Relaxed crystal structures

AmNiBN (P4/nmm), relaxed in r2SCAN:
{"group": "P4/nmm", "origin": 2, "cell": {"a": 3.567, "c": 7.534}, "sites": [["Am", "2c", 0.25, 0.25, 0.3317], ["Ni", "2a", 0.75, 0.25, 0], ["B", "2c", 0.25, 0.25, 0.8494], ["N", "2c", 0.25, 0.25, 0.6561]]}

CeNiBN (P4/nmm), relaxed in r2SCAN:
{"group": "P4/nmm", "origin": 2, "cell": {"a": 3.581, "c": 7.539}, "sites": [["Ce", "2c", 0.25, 0.25, 0.3262], ["Ni", "2a", 0.75, 0.25, 0], ["B", "2c", 0.25, 0.25, 0.8454], ["N", "2c", 0.25, 0.25, 0.6502]]}

UCoBN (P4/nmm), relaxed in r2SCAN:
{"group": "P4/nmm", "origin": 2, "cell": {"a": 3.514, "c": 7.301}, "sites": [["U", "2c", 0.25, 0.25, 0.317], ["Co", "2a", 0.75, 0.25, 0], ["B", "2c", 0.25, 0.25, 0.8493], ["N", "2c", 0.25, 0.25, 0.639]]}

TiTaIr6B (P4/nmm), relaxed in r2SCAN:
{"group": "P4/nmm", "origin": 2, "cell": {"a": 5.617, "c": 7.934}, "sites": [["Ti", "2a", 0.75, 0.25, 0], ["Ta", "2b", 0.75, 0.25, 0.5], ["Ir", "8j", 0.5084, 0.5084, 0.2508], ["Ir", "2c", 0.25, 0.25, 0.5065], ["Ir", "2c", 0.25, 0.25, 0.9893], ["B", "2c", 0.25, 0.25, 0.2453]]}

HfTiIr6B (P4/nmm), relaxed in r2SCAN:
{"group": "P4/nmm", "origin": 2, "cell": {"a": 5.637, "c": 7.975}, "sites": [["Ti", "2a", 0.75, 0.25, 0], ["Hf", "2b", 0.75, 0.25, 0.5], ["Ir", "8j", 0.5082, 0.5082, 0.2431], ["Ir", "2c", 0.25, 0.25, 0.5094], ["Ir", "2c", 0.25, 0.25, 0.9931], ["B", "2c", 0.25, 0.25, 0.251]]}

WBeB (P4/nmm), relaxed in PBE:
{"group": "P4/nmm", "origin": 2, "cell": {"a": 3.11, "c": 5.916}, "sites": [["Be", "2a", 0.75, 0.25, 0], ["W", "2c", 0.25, 0.25, 0.3397], ["B", "2c", 0.25, 0.25, 0.7622]]}

WBeB (P4/nmm), relaxed in r2SCAN:
{"group": "P4/nmm", "origin": 2, "cell": {"a": 3.099, "c": 5.89}, "sites": [["Be", "2a", 0.75, 0.25, 0], ["W", "2c", 0.25, 0.25, 0.34], ["B", "2c", 0.25, 0.25, 0.7611]]}

Ta2ReIr5B (P4/nmm), relaxed in r2SCAN:
{"group": "P4/nmm", "origin": 2, "cell": {"a": 5.606, "c": 8.088}, "sites": [["Ta", "2a", 0.75, 0.25, 0], ["Ta", "2b", 0.75, 0.25, 0.5], ["Ir", "8j", 0.5089, 0.5089, 0.2496], ["Re", "2c", 0.25, 0.25, 0.5043], ["Ir", "2c", 0.25, 0.25, 0.9909], ["B", "2c", 0.25, 0.25, 0.2473]]}

W3BeB (P4/nmm), relaxed in PBE:
{"group": "P4/nmm", "origin": 2, "cell": {"a": 3.157, "c": 12.231}, "sites": [["Be", "2a", 0.75, 0.25, 0], ["W", "2c", 0.25, 0.25, 0.1648], ["W", "2c", 0.25, 0.25, 0.6917], ["W", "2c", 0.25, 0.25, 0.434], ["B", "2c", 0.25, 0.25, 0.8907]]}

TiIr7B (P4/nmm), relaxed in PBE:
{"group": "P4/nmm", "origin": 2, "cell": {"a": 5.605, "c": 7.988}, "sites": [["Ti", "2a", 0.75, 0.25, 0], ["Ir", "2b", 0.75, 0.25, 0.5], ["Ir", "8j", 0.5115, 0.5115, 0.246], ["Ir", "2c", 0.25, 0.25, 0.5185], ["Ir", "2c", 0.25, 0.25, 0.997], ["B", "2c", 0.25, 0.25, 0.2576]]}

Ti2OsIr5B (P4/nmm), relaxed in r2SCAN:
{"group": "P4/nmm", "origin": 2, "cell": {"a": 5.567, "c": 7.938}, "sites": [["Ti", "2a", 0.75, 0.25, 0], ["Ti", "2b", 0.75, 0.25, 0.5], ["Ir", "8j", 0.5092, 0.5092, 0.2502], ["Os", "2c", 0.25, 0.25, 0.508], ["Ir", "2c", 0.25, 0.25, 0.9918], ["B", "2c", 0.25, 0.25, 0.2505]]}

Ta2Ru5IrB (P4/nmm), relaxed in r2SCAN:
{"group": "P4/nmm", "origin": 2, "cell": {"a": 5.597, "c": 7.888}, "sites": [["Ta", "2a", 0.75, 0.25, 0], ["Ta", "2b", 0.75, 0.25, 0.5], ["Ru", "8j", 0.5082, 0.5082, 0.2509], ["Ir", "2c", 0.25, 0.25, 0.5082], ["Ru", "2c", 0.25, 0.25, 0.9908], ["B", "2c", 0.25, 0.25, 0.2468]]}

Ta2Os5IrB (P4/nmm), relaxed in PBE:
{"group": "P4/nmm", "origin": 2, "cell": {"a": 5.669, "c": 7.993}, "sites": [["Ta", "2a", 0.75, 0.25, 0], ["Ta", "2b", 0.75, 0.25, 0.5], ["Os", "8j", 0.509, 0.509, 0.251], ["Ir", "2c", 0.25, 0.25, 0.5098], ["Os", "2c", 0.25, 0.25, 0.991], ["B", "2c", 0.25, 0.25, 0.2496]]}

Ta2Os5IrB (P4/nmm), relaxed in r2SCAN:
{"group": "P4/nmm", "origin": 2, "cell": {"a": 5.636, "c": 7.947}, "sites": [["Ta", "2a", 0.75, 0.25, 0], ["Ta", "2b", 0.75, 0.25, 0.5], ["Os", "8j", 0.5089, 0.5089, 0.2513], ["Ir", "2c", 0.25, 0.25, 0.5095], ["Os", "2c", 0.25, 0.25, 0.9911], ["B", "2c", 0.25, 0.25, 0.2493]]}

Ti2OsIr5B (P4/nmm), relaxed in PBE:
{"group": "P4/nmm", "origin": 2, "cell": {"a": 5.601, "c": 7.984}, "sites": [["Ti", "2a", 0.75, 0.25, 0], ["Ti", "2b", 0.75, 0.25, 0.5], ["Ir", "8j", 0.5093, 0.5093, 0.2504], ["Os", "2c", 0.25, 0.25, 0.5081], ["Ir", "2c", 0.25, 0.25, 0.9916], ["B", "2c", 0.25, 0.25, 0.2505]]}
